Relaxed structures from a DFT study of the B20 CoSi(001) / 4 atomic planes of hcp Ru(0001) / B20 CoSi(001) junction

They can include metastable forms and reference structures, such as a clean host or a free molecule. Learned potentials proposed many of the starting structures, and made any amorphous part.

The stack (100 Co, 60 Ru and 100 Si atoms, net moment 3.3 μB), relaxed in r2SCAN under constraints:
260
Lattice="9.7831 0 0 -0.125 9.7807 0 0 0 43" pbc="T T F"
Co 6.111 0.409 6.5
Si 0.419 0.754 6.546
Co 2.172 2.365 6.5
Si 6.264 2.711 6.546
Co 8.017 4.321 6.5
Si 2.326 4.667 6.546
Co 4.079 6.278 6.5
Si 8.171 6.623 6.546
Co 0.141 8.234 6.5
Si 4.232 8.579 6.546
Si 4.079 1.367 7.367
Co 8.21 1.793 7.416
Si 0.141 3.324 7.367
Co 4.272 3.749 7.416
Si 5.986 5.28 7.367
Co 0.334 5.705 7.416
Si 2.048 7.236 7.367
Co 6.179 7.661 7.416
Si 7.892 9.192 7.367
Co 2.24 9.618 7.416
Co 0.001 -0.001 8.694
Si 1.754 1.61 8.741
Co 5.846 1.955 8.694
Si 7.599 3.566 8.741
Co 1.908 3.911 8.694
Si 3.661 5.522 8.741
Co 7.752 5.867 8.694
Si 9.505 7.478 8.741
Co 3.814 7.824 8.694
Si 5.567 9.434 8.741
Co 3.746 0.571 9.61
Si 7.877 0.997 9.561
Co 9.591 2.527 9.61
Si 3.939 2.953 9.561
Co 5.653 4.484 9.61
Si 0.001 4.909 9.561
Co 1.714 6.44 9.61
Si 5.845 6.865 9.561
Co 7.559 8.396 9.61
Si 1.907 8.822 9.561
Co 6.13 0.413 10.902
Si 0.417 0.755 10.95
Co 2.167 2.371 10.898
Si 6.274 2.717 10.947
Co 8.019 4.315 10.905
Si 2.322 4.668 10.949
Co 4.088 6.273 10.895
Co 0.138 8.232 10.899
Si 4.245 8.58 10.943
Si 8.171 6.619 10.953
Si 4.079 1.373 11.75
Co 8.208 1.806 11.842
Si 0.129 3.333 11.774
Co 4.276 3.75 11.815
Si 5.995 5.264 11.776
Co 0.325 5.72 11.823
Si 2.044 7.25 11.752
Co 6.191 7.655 11.822
Si 7.896 9.182 11.772
Co 2.232 9.636 11.801
Co 9.748 0.001 13.089
Co 5.85 1.933 13.06
Co 1.862 3.912 13.09
Si 3.651 5.515 13.111
Co 7.745 5.842 13.119
Co 3.805 7.835 13.054
Si 1.734 1.605 13.167
Si 7.602 3.556 13.234
Si 9.505 7.481 13.193
Si 5.594 9.423 13.159
Si 3.935 2.924 13.935
Si 5.853 6.82 13.933
Si 1.905 8.857 13.939
Co 3.791 0.587 13.955
Si 7.906 1.006 14.008
Si -0.016 4.958 13.998
Co 1.738 6.477 13.965
Co 9.602 2.549 14.052
Co 5.668 4.421 14.06
Co 7.576 8.359 14.063
Co 4.049 6.335 15.181
Co 6.158 0.438 15.294
Co 2.121 2.435 15.263
Co 0.143 8.346 15.3
Co 8 4.399 15.429
Si 2.289 4.739 15.375
Si 4.244 8.63 15.413
Si 0.437 0.836 15.739
Si 8.177 6.696 15.699
Si 6.253 2.772 15.933
Co 2.324 9.716 16.035
Si 4.201 1.373 16.073
Co 4.125 3.727 16.075
Co 0.445 5.851 16.131
Si 2.204 7.413 16.078
Co 6.092 7.604 16.102
Co 8.293 1.835 16.154
Si 0.222 3.541 16.166
Si 5.781 5.289 16.178
Si 7.899 9.193 16.206
Ru 8.983 7.644 17.921
Ru 5.784 1.111 18.046
Ru 7.075 5.711 18.038
Ru 4.33 6.359 17.989
Ru 3.084 1.795 18.066
Ru 0.46 2.33 18.105
Ru 2.429 4.399 18.052
Ru 3.663 8.929 18.086
Ru 7.661 3.096 18.179
Ru 5.118 3.741 18.219
Ru 1.107 9.563 18.169
Ru 8.37 0.473 18.285
Ru 9.583 5.009 18.269
Ru 1.711 6.934 18.262
Ru 6.348 8.381 18.26
Ru 4.244 0.672 20.165
Ru 1.632 1.322 20.237
Ru 3.55 3.294 20.206
Ru 5.518 5.282 20.182
Ru 2.873 5.852 20.206
Ru 7.47 7.203 20.214
Ru 4.8 7.843 20.207
Ru 2.198 8.496 20.246
Ru 6.878 0.056 20.293
Ru 8.819 2.005 20.313
Ru 6.2 2.607 20.257
Ru 0.953 3.907 20.252
Ru 8.087 4.586 20.311
Ru 0.219 6.521 20.34
Ru 9.357 9.117 20.302
Ru 3.199 1.765 22.279
Ru 5.082 3.728 22.285
Ru 6.99 5.701 22.341
Ru 4.382 6.301 22.279
Ru 6.318 8.252 22.287
Ru 3.711 8.975 22.313
Ru 8.397 0.48 22.399
Ru 5.719 1.075 22.361
Ru 0.538 2.448 22.429
Ru 7.691 3.039 22.4
Ru 2.444 4.371 22.38
Ru 9.632 5.002 22.425
Ru 1.785 6.977 22.369
Ru 8.939 7.628 22.414
Ru 1.1 9.584 22.354
Ru 4.828 7.817 24.307
Ru 6.762 9.7 24.344
Ru 1.718 1.355 24.36
Ru 6.118 2.598 24.409
Ru 3.621 3.28 24.38
Ru 8.039 4.556 24.395
Ru 5.51 5.222 24.422
Ru 2.948 5.954 24.484
Ru 0.332 6.592 24.531
Ru 7.396 7.178 24.517
Ru 2.183 8.512 24.482
Ru 9.39 9.146 24.467
Ru 8.829 1.956 24.661
Ru 0.96 3.911 24.681
Ru 4.272 0.682 24.878
Si 0.88 0.815 26.447
Si 2.922 4.66 26.417
Co 6.689 0.652 26.521
Co 2.705 2.357 26.479
Si 7.066 2.931 26.487
Co 4.699 6.392 26.453
Si 8.781 6.792 26.493
Si 4.873 8.76 26.453
Co 8.799 4.41 26.589
Co 0.696 8.29 26.561
Si 6.705 5.421 26.742
Si 2.676 7.291 26.788
Si 8.465 9.304 27.012
Si 4.673 1.518 27.157
Si 0.802 3.307 27.206
Co 4.98 3.885 27.211
Co 1.004 5.789 27.327
Co 6.784 7.777 27.312
Co 2.812 9.693 27.293
Co 8.834 1.859 27.419
Co 4.345 7.896 28.537
Co 0.551 0.028 28.621
Co 6.409 2.092 28.601
Co 2.503 3.986 28.595
Si 4.25 5.586 28.573
Co 8.303 5.944 28.584
Si 6.154 9.543 28.625
Si 2.317 1.65 28.652
Si 8.191 3.649 28.688
Si 0.301 7.51 28.66
Si 4.512 3.054 29.415
Si 0.574 4.958 29.433
Si 6.413 6.917 29.41
Si 2.475 8.862 29.424
Co 4.324 0.621 29.479
Si 8.451 1.049 29.484
Co 0.406 2.572 29.544
Co 6.235 4.539 29.523
Co 2.322 6.462 29.527
Co 8.139 8.44 29.516
Co 4.653 6.363 30.749
Co 6.672 0.48 30.789
Si 0.999 0.812 30.844
Co 2.766 2.431 30.78
Si 6.836 2.783 30.846
Co 8.593 4.401 30.808
Si 2.908 4.722 30.842
Si 8.734 6.684 30.833
Co 0.713 8.292 30.785
Si 4.798 8.65 30.822
Si 4.65 1.433 31.642
Si 6.552 5.353 31.648
Co 8.78 1.855 31.714
Si 0.718 3.392 31.657
Co 4.843 3.823 31.711
Co 0.899 5.776 31.697
Si 2.624 7.304 31.653
Co 6.735 7.724 31.699
Si 8.456 9.256 31.654
Co 2.81 9.678 31.7
Co 0.573 0.061 32.994
Si 2.326 1.672 33.041
Co 6.418 2.017 32.994
Si 8.171 3.628 33.041
Co 2.48 3.973 32.994
Si 4.233 5.584 33.041
Co 8.325 5.929 32.994
Si 0.295 7.54 33.041
Co 4.387 7.885 32.994
Si 6.14 9.496 33.041
Co 4.319 0.633 33.91
Si 8.449 1.059 33.861
Co 0.38 2.589 33.91
Si 4.511 3.015 33.861
Co 6.225 4.545 33.91
Si 0.573 4.971 33.861
Co 2.287 6.501 33.91
Si 6.418 6.927 33.861
Co 8.132 8.458 33.91
Si 2.48 8.883 33.861
Co 6.683 0.471 35.188
Si 0.992 0.816 35.235
Co 2.745 2.427 35.188
Si 6.837 2.772 35.235
Co 8.59 4.383 35.188
Si 2.898 4.728 35.235
Co 4.651 6.339 35.188
Si 8.743 6.685 35.235
Co 0.713 8.295 35.188
Si 4.805 8.641 35.235
Si 4.652 1.429 36.055
Co 8.783 1.855 36.104
Si 0.713 3.385 36.055
Co 4.844 3.811 36.104
Si 6.558 5.341 36.055
Co 0.906 5.767 36.104
Si 2.62 7.297 36.055
Co 6.751 7.723 36.104
Si 8.465 9.254 36.055
Co 2.813 9.679 36.104

One of the parted halves (50 Co, 60 Ru and 50 Si atoms), relaxed in r2SCAN with the first 40 atoms held:
160
Lattice="9.7831 0 0 -0.125 9.7807 0 0 0 43" pbc="T T F"
Co 6.111 0.409 6.5
Si 0.419 0.754 6.546
Co 2.172 2.365 6.5
Si 6.264 2.711 6.546
Co 8.017 4.321 6.5
Si 2.326 4.667 6.546
Co 4.079 6.278 6.5
Si 8.171 6.623 6.546
Co 0.141 8.234 6.5
Si 4.232 8.579 6.546
Si 4.079 1.367 7.367
Co 8.21 1.793 7.416
Si 0.141 3.324 7.367
Co 4.272 3.749 7.416
Si 5.986 5.28 7.367
Co 0.334 5.705 7.416
Si 2.048 7.236 7.367
Co 6.179 7.661 7.416
Si 7.892 9.192 7.367
Co 2.24 9.618 7.416
Co 0.001 -0.001 8.694
Si 1.754 1.61 8.741
Co 5.846 1.955 8.694
Si 7.599 3.566 8.741
Co 1.908 3.911 8.694
Si 3.661 5.522 8.741
Co 7.752 5.867 8.694
Si 9.505 7.478 8.741
Co 3.814 7.824 8.694
Si 5.567 9.434 8.741
Co 3.746 0.571 9.61
Si 7.877 0.997 9.561
Co 9.591 2.527 9.61
Si 3.939 2.953 9.561
Co 5.653 4.484 9.61
Si 0.001 4.909 9.561
Co 1.714 6.44 9.61
Si 5.845 6.865 9.561
Co 7.559 8.396 9.61
Si 1.907 8.822 9.561
Co 6.113 0.399 10.885
Si 0.419 0.747 10.944
Co 2.17 2.361 10.89
Si 6.27 2.71 10.927
Co 8.023 4.317 10.892
Si 2.323 4.665 10.943
Co 4.075 6.272 10.899
Si 8.174 6.619 10.945
Co 0.142 8.224 10.9
Si 4.223 8.572 10.937
Si 4.075 1.374 11.741
Co 8.21 1.795 11.788
Si 0.139 3.325 11.754
Co 4.274 3.763 11.804
Si 5.988 5.275 11.756
Co 0.333 5.712 11.819
Si 2.037 7.229 11.769
Co 6.17 7.656 11.794
Si 7.897 9.181 11.757
Co 2.235 9.62 11.811
Co 5.828 1.968 13.038
Co 1.878 3.91 13.071
Co 7.742 5.848 13.074
Co 3.781 7.816 13.083
Si 5.556 9.432 13.111
Co -0.121 9.757 13.087
Si 1.763 1.614 13.163
Si 7.601 3.557 13.167
Si 3.638 5.503 13.178
Si 9.501 7.453 13.205
Si 7.872 0.975 13.892
Si 3.952 2.968 13.941
Si 5.834 6.838 13.917
Co 3.761 0.603 13.963
Co 9.593 2.513 13.983
Co 5.693 4.479 14.009
Si 0.003 4.909 13.971
Co 1.723 6.436 14.04
Co 7.556 8.351 13.975
Si 1.885 8.825 13.965
Co 6.091 0.516 15.183
Co 2.196 2.438 15.288
Co 8.027 4.361 15.33
Co 4.049 6.327 15.281
Si 0.441 0.75 15.432
Co 0.115 8.243 15.381
Si 4.166 8.671 15.359
Si 6.328 2.772 15.669
Si 2.327 4.742 15.711
Si 8.12 6.677 15.739
Co 4.312 3.814 16.033
Co 6.044 7.768 15.998
Si 4.212 1.496 16.123
Co 8.294 1.696 16.056
Si 0.225 3.304 16.097
Si 6.021 5.391 16.127
Co 0.353 5.682 16.115
Si 7.751 9.209 16.061
Co 2.267 9.69 16.1
Si 2.091 7.354 16.175
Ru 0.805 1.567 17.793
Ru 4.013 8.08 17.828
Ru 6.035 0.237 17.925
Ru 5.353 2.869 18.127
Ru 2.791 3.499 18.057
Ru 7.319 4.821 18.116
Ru 4.619 5.419 18.094
Ru 2.005 6.051 18.13
Ru 9.208 6.799 18.144
Ru 3.39 0.878 18.212
Ru 7.939 2.31 18.238
Ru 0.087 4.222 18.24
Ru 6.682 7.428 18.189
Ru 1.349 8.74 18.161
Ru 8.638 9.425 18.156
Ru 4.432 9.554 20.146
Ru 9.107 1.159 20.221
Ru 6.47 1.739 20.206
Ru 3.85 2.416 20.231
Ru 1.233 3.041 20.225
Ru 5.784 4.374 20.202
Ru 3.17 5.012 20.217
Ru 5.1 6.981 20.172
Ru 2.507 7.635 20.182
Ru 7.038 8.955 20.191
Ru 1.884 0.459 20.271
Ru 8.405 3.736 20.305
Ru 0.559 5.701 20.288
Ru 7.737 6.324 20.256
Ru 9.653 8.283 20.274
Ru 6.042 0.239 22.329
Ru 3.442 0.886 22.336
Ru 5.371 2.853 22.329
Ru 2.742 3.503 22.347
Ru 4.688 5.466 22.332
Ru 6.609 7.425 22.336
Ru 4.008 8.068 22.313
Ru 8.543 9.391 22.346
Ru 0.819 1.561 22.353
Ru 7.977 2.2 22.367
Ru 0.147 4.159 22.367
Ru 7.284 4.821 22.366
Ru 2.084 6.126 22.351
Ru 9.229 6.772 22.374
Ru 1.393 8.719 22.359
Ru 1.939 0.464 24.393
Ru 9.088 1.099 24.402
Ru 6.479 1.752 24.389
Ru 3.858 2.405 24.375
Ru 1.257 3.058 24.409
Ru 8.409 3.72 24.404
Ru 5.783 4.351 24.397
Ru 3.187 5.024 24.384
Ru 0.56 5.67 24.408
Ru 7.728 6.329 24.405
Ru 5.104 6.969 24.379
Ru 2.508 7.628 24.392
Ru 9.659 8.291 24.398
Ru 7.032 8.933 24.385
Ru 4.424 9.57 24.378

One of the parted halves (50 Co, 60 Ru and 50 Si atoms, net moment 0.1 μB), relaxed in r2SCAN with the first 40 atoms held:
160
Lattice="9.7831 0 0 -0.125 9.7807 0 0 0 43" pbc="T T F"
Co 6.111 0.409 6.5
Si 0.419 0.754 6.546
Co 2.172 2.365 6.5
Si 6.264 2.711 6.546
Co 8.017 4.321 6.5
Si 2.326 4.667 6.546
Co 4.079 6.278 6.5
Si 8.171 6.623 6.546
Co 0.141 8.234 6.5
Si 4.232 8.579 6.546
Si 4.079 1.367 7.367
Co 8.21 1.793 7.416
Si 0.141 3.324 7.367
Co 4.272 3.749 7.416
Si 5.986 5.28 7.367
Co 0.334 5.705 7.416
Si 2.048 7.236 7.367
Co 6.179 7.661 7.416
Si 7.892 9.192 7.367
Co 2.24 9.618 7.416
Co 0.001 -0.001 8.694
Si 1.754 1.61 8.741
Co 5.846 1.955 8.694
Si 7.599 3.566 8.741
Co 1.908 3.911 8.694
Si 3.661 5.522 8.741
Co 7.752 5.867 8.694
Si 9.505 7.478 8.741
Co 3.814 7.824 8.694
Si 5.567 9.434 8.741
Co 3.746 0.571 9.61
Si 7.877 0.997 9.561
Co 9.591 2.527 9.61
Si 3.939 2.953 9.561
Co 5.653 4.484 9.61
Si 0.001 4.909 9.561
Co 1.714 6.44 9.61
Si 5.845 6.865 9.561
Co 7.559 8.396 9.61
Si 1.907 8.822 9.561
Co 6.123 0.402 10.894
Co 2.17 2.361 10.897
Si 6.277 2.715 10.935
Co 8.034 4.323 10.901
Si 2.33 4.668 10.943
Co 4.082 6.277 10.906
Si 8.181 6.627 10.942
Co 0.148 8.234 10.908
Si 4.232 8.578 10.943
Si 0.423 0.753 10.958
Si 4.08 1.38 11.74
Co 8.214 1.797 11.812
Si 0.143 3.326 11.761
Co 4.275 3.768 11.817
Si 5.986 5.276 11.76
Co 0.333 5.721 11.84
Si 2.04 7.232 11.767
Co 6.184 7.663 11.815
Si 7.905 9.181 11.769
Co 2.243 9.626 11.832
Co 5.83 1.961 13.042
Co 1.875 3.919 13.08
Co 7.741 5.845 13.069
Co 3.768 7.826 13.088
Si 5.567 9.431 13.124
Co -0.122 9.757 13.109
Si 1.768 1.62 13.171
Si 7.607 3.558 13.179
Si 3.643 5.51 13.18
Si 9.508 7.463 13.216
Si 7.881 0.974 13.922
Si 5.844 6.841 13.932
Co 3.771 0.607 13.966
Co 9.61 2.522 14.002
Si 3.964 2.976 13.959
Co 5.708 4.481 14.023
Si 0.009 4.918 13.997
Co 7.571 8.344 14.009
Si 1.888 8.835 13.989
Co 1.726 6.443 14.06
Co 6.083 0.525 15.189
Co 2.191 2.462 15.287
Co 8.025 4.373 15.338
Co 4.044 6.351 15.27
Co 0.109 8.254 15.405
Si 4.161 8.687 15.381
Si 0.444 0.77 15.459
Si 6.328 2.779 15.738
Si 2.328 4.765 15.768
Si 8.098 6.679 15.901
Co 6.025 7.762 16.021
Si 4.212 1.509 16.148
Co 8.291 1.708 16.075
Si 0.219 3.322 16.13
Co 4.306 3.824 16.052
Si 6.002 5.389 16.146
Co 0.355 5.71 16.136
Si 7.716 9.223 16.106
Co 2.269 9.71 16.118
Si 2.1 7.378 16.205
Ru 0.815 1.601 17.812
Ru 4.021 8.119 17.863
Ru 6.042 0.287 17.958
Ru 2.798 3.536 18.098
Ru 7.328 4.864 18.133
Ru 4.627 5.459 18.121
Ru 3.393 0.917 18.24
Ru 5.36 2.912 18.159
Ru 2.014 6.089 18.159
Ru 9.227 6.836 18.186
Ru 6.693 7.484 18.221
Ru 1.358 8.781 18.194
Ru 8.645 9.464 18.179
Ru 7.951 2.358 18.262
Ru 0.104 4.259 18.271
Ru 9.116 1.202 20.246
Ru 6.48 1.785 20.234
Ru 5.793 4.419 20.229
Ru 3.177 5.053 20.247
Ru 5.108 7.025 20.201
Ru 2.514 7.677 20.215
Ru 7.048 9.003 20.222
Ru 4.441 9.596 20.175
Ru 1.891 0.497 20.3
Ru 3.858 2.456 20.262
Ru 1.241 3.082 20.259
Ru 8.415 3.783 20.333
Ru 0.569 5.741 20.322
Ru 7.742 6.367 20.284
Ru 9.662 8.33 20.306
Ru 4.016 8.111 22.343
Ru 6.05 0.284 22.358
Ru 3.45 0.928 22.364
Ru 0.827 1.602 22.382
Ru 7.987 2.245 22.394
Ru 5.38 2.898 22.357
Ru 2.751 3.546 22.377
Ru 0.155 4.202 22.397
Ru 7.293 4.865 22.394
Ru 4.696 5.51 22.361
Ru 2.094 6.169 22.38
Ru 9.237 6.817 22.403
Ru 6.617 7.47 22.364
Ru 1.401 8.763 22.39
Ru 8.551 9.437 22.375
Ru 1.949 0.508 24.423
Ru 9.097 1.145 24.432
Ru 6.488 1.798 24.417
Ru 3.867 2.448 24.403
Ru 1.264 3.101 24.438
Ru 8.418 3.764 24.433
Ru 5.792 4.396 24.425
Ru 3.196 5.068 24.414
Ru 0.568 5.715 24.437
Ru 7.735 6.374 24.434
Ru 5.114 7.013 24.408
Ru 2.516 7.671 24.422
Ru 9.667 8.335 24.427
Ru 7.039 8.977 24.414
Ru 4.432 9.614 24.407

One of the parted halves (50 Co and 50 Si atoms), relaxed in r2SCAN with the first 40 atoms held:
100
Lattice="9.7831 0 0 -0.125 9.7807 0 0 0 43" pbc="T T F"
Si 7.182 0.256 33.043
Co 1.49 0.601 32.997
Si 3.243 2.212 33.043
Co 7.335 2.558 32.997
Si 9.088 4.168 33.043
Co 3.397 4.514 32.997
Si 5.15 6.125 33.043
Co 9.242 6.47 32.997
Si 1.212 8.081 33.043
Co 5.303 8.426 32.997
Co 5.235 1.174 33.913
Si 9.366 1.599 33.863
Co 1.297 3.13 33.913
Si 5.428 3.556 33.863
Co 7.142 5.086 33.913
Si 1.49 5.512 33.863
Co 3.204 7.042 33.913
Si 7.335 7.468 33.863
Co 9.049 8.998 33.913
Si 3.397 9.424 33.863
Co 7.6 1.012 35.191
Si 1.909 1.357 35.237
Co 3.662 2.968 35.191
Si 7.753 3.313 35.237
Co 9.506 4.924 35.191
Si 3.815 5.269 35.237
Co 5.568 6.88 35.191
Si 9.66 7.225 35.237
Co 1.63 8.836 35.191
Si 5.722 9.181 35.237
Si 9.507 0.014 36.058
Co 3.855 0.439 36.107
Si 5.569 1.97 36.058
Co 9.7 2.395 36.107
Si 1.63 3.926 36.058
Co 5.761 4.352 36.107
Si 7.475 5.882 36.058
Co 1.823 6.308 36.107
Si 3.537 7.838 36.058
Co 7.668 8.264 36.107
Si 1.974 1.418 26.511
Si 7.818 3.374 26.512
Si 3.88 5.329 26.512
Si -0.058 7.286 26.511
Si 5.788 9.243 26.512
Co 7.591 1.05 26.556
Co 3.653 3.007 26.557
Co 9.496 4.963 26.556
Co 5.559 6.92 26.556
Co 1.62 8.875 26.555
Si 9.533 0.026 27.115
Si 5.595 1.982 27.114
Si 1.657 3.939 27.114
Si 7.501 5.895 27.115
Si 3.563 7.851 27.115
Co 3.899 0.432 27.348
Co 9.743 2.389 27.349
Co 5.805 4.345 27.35
Co 1.866 6.301 27.348
Co 7.712 8.257 27.349
Si 7.187 0.258 28.648
Co 1.488 0.616 28.635
Si 3.249 2.214 28.648
Co 7.333 2.572 28.636
Si 9.094 4.171 28.648
Co 3.394 4.529 28.636
Si 5.156 6.127 28.648
Co 9.24 6.485 28.636
Si 1.217 8.083 28.647
Co 5.301 8.441 28.635
Co 5.246 1.165 29.52
Si 9.362 1.591 29.456
Co 1.308 3.121 29.52
Si 5.423 3.547 29.457
Co 7.153 5.077 29.519
Si 1.485 5.504 29.456
Co 3.214 7.034 29.519
Si 7.33 7.46 29.456
Co 9.059 8.99 29.52
Si 3.392 9.416 29.456
Co 7.598 1.008 30.809
Si 1.91 1.355 30.849
Co 3.66 2.964 30.809
Si 7.755 3.311 30.849
Co 9.505 4.92 30.808
Si 3.817 5.267 30.849
Co 5.566 6.877 30.809
Si 9.662 7.224 30.849
Co 1.628 8.833 30.809
Si 5.724 9.179 30.849
Si 9.505 0.01 31.662
Co 3.854 0.434 31.712
Si 5.567 1.966 31.662
Co 9.698 2.39 31.711
Si 1.629 3.922 31.662
Co 5.76 4.346 31.712
Si 7.473 5.878 31.662
Co 1.822 6.303 31.711
Si 3.535 7.834 31.662
Co 7.667 8.259 31.711

One of the parted halves (50 Co and 50 Si atoms, net moment 1.2 μB), relaxed in r2SCAN with the first 40 atoms held:
100
Lattice="9.7831 0 0 -0.125 9.7807 0 0 0 43" pbc="T T F"
Si 7.182 0.256 33.043
Co 1.49 0.601 32.997
Si 3.243 2.212 33.043
Co 7.335 2.558 32.997
Si 9.088 4.168 33.043
Co 3.397 4.514 32.997
Si 5.15 6.125 33.043
Co 9.242 6.47 32.997
Si 1.212 8.081 33.043
Co 5.303 8.426 32.997
Co 5.235 1.174 33.913
Si 9.366 1.599 33.863
Co 1.297 3.13 33.913
Si 5.428 3.556 33.863
Co 7.142 5.086 33.913
Si 1.49 5.512 33.863
Co 3.204 7.042 33.913
Si 7.335 7.468 33.863
Co 9.049 8.998 33.913
Si 3.397 9.424 33.863
Co 7.6 1.012 35.191
Si 1.909 1.357 35.237
Co 3.662 2.968 35.191
Si 7.753 3.313 35.237
Co 9.506 4.924 35.191
Si 3.815 5.269 35.237
Co 5.568 6.88 35.191
Si 9.66 7.225 35.237
Co 1.63 8.836 35.191
Si 5.722 9.181 35.237
Si 9.507 0.014 36.058
Co 3.855 0.439 36.107
Si 5.569 1.97 36.058
Co 9.7 2.395 36.107
Si 1.63 3.926 36.058
Co 5.761 4.352 36.107
Si 7.475 5.882 36.058
Co 1.823 6.308 36.107
Si 3.537 7.838 36.058
Co 7.668 8.264 36.107
Si 3.871 5.306 26.438
Si -0.061 7.269 26.45
Si 5.781 9.221 26.448
Co 7.609 1.055 26.496
Si 1.967 1.401 26.453
Co 3.67 3.003 26.494
Si 7.811 3.36 26.456
Co 9.52 4.969 26.503
Co 5.574 6.915 26.474
Co 1.64 8.879 26.499
Si 1.688 3.945 27.041
Si 7.531 5.9 27.049
Si 3.589 7.844 27.046
Si 9.562 0.039 27.053
Si 5.621 1.985 27.066
Co 3.904 0.446 27.335
Co 9.741 2.419 27.345
Co 5.805 4.368 27.333
Co 7.711 8.282 27.334
Co 1.864 6.329 27.352
Si 7.172 0.255 28.628
Co 1.473 0.626 28.622
Si 3.238 2.218 28.624
Co 7.324 2.571 28.617
Si 9.083 4.175 28.627
Co 3.381 4.534 28.614
Si 5.145 6.128 28.615
Co 9.228 6.491 28.617
Si 1.203 8.093 28.627
Co 5.267 8.434 28.625
Si 9.351 1.599 29.44
Si 5.415 3.553 29.437
Si 1.479 5.508 29.441
Si 7.317 7.462 29.429
Si 3.382 9.432 29.446
Co 5.243 1.168 29.499
Co 1.301 3.112 29.521
Co 7.151 5.071 29.507
Co 3.22 7.022 29.524
Co 9.046 8.976 29.522
Co 7.603 1.007 30.791
Co 3.661 2.972 30.791
Si 7.749 3.315 30.846
Co 9.512 4.922 30.79
Si 3.813 5.264 30.848
Co 5.564 6.896 30.781
Si 9.663 7.224 30.846
Co 1.629 8.837 30.792
Si 5.71 9.195 30.837
Si 1.91 1.359 30.852
Si 9.505 0.018 31.661
Co 3.851 0.443 31.709
Si 5.567 1.973 31.653
Co 9.692 2.405 31.702
Si 1.631 3.929 31.663
Co 5.758 4.358 31.704
Si 7.473 5.882 31.651
Co 1.818 6.314 31.704
Si 3.531 7.849 31.659
Co 7.644 8.269 31.703
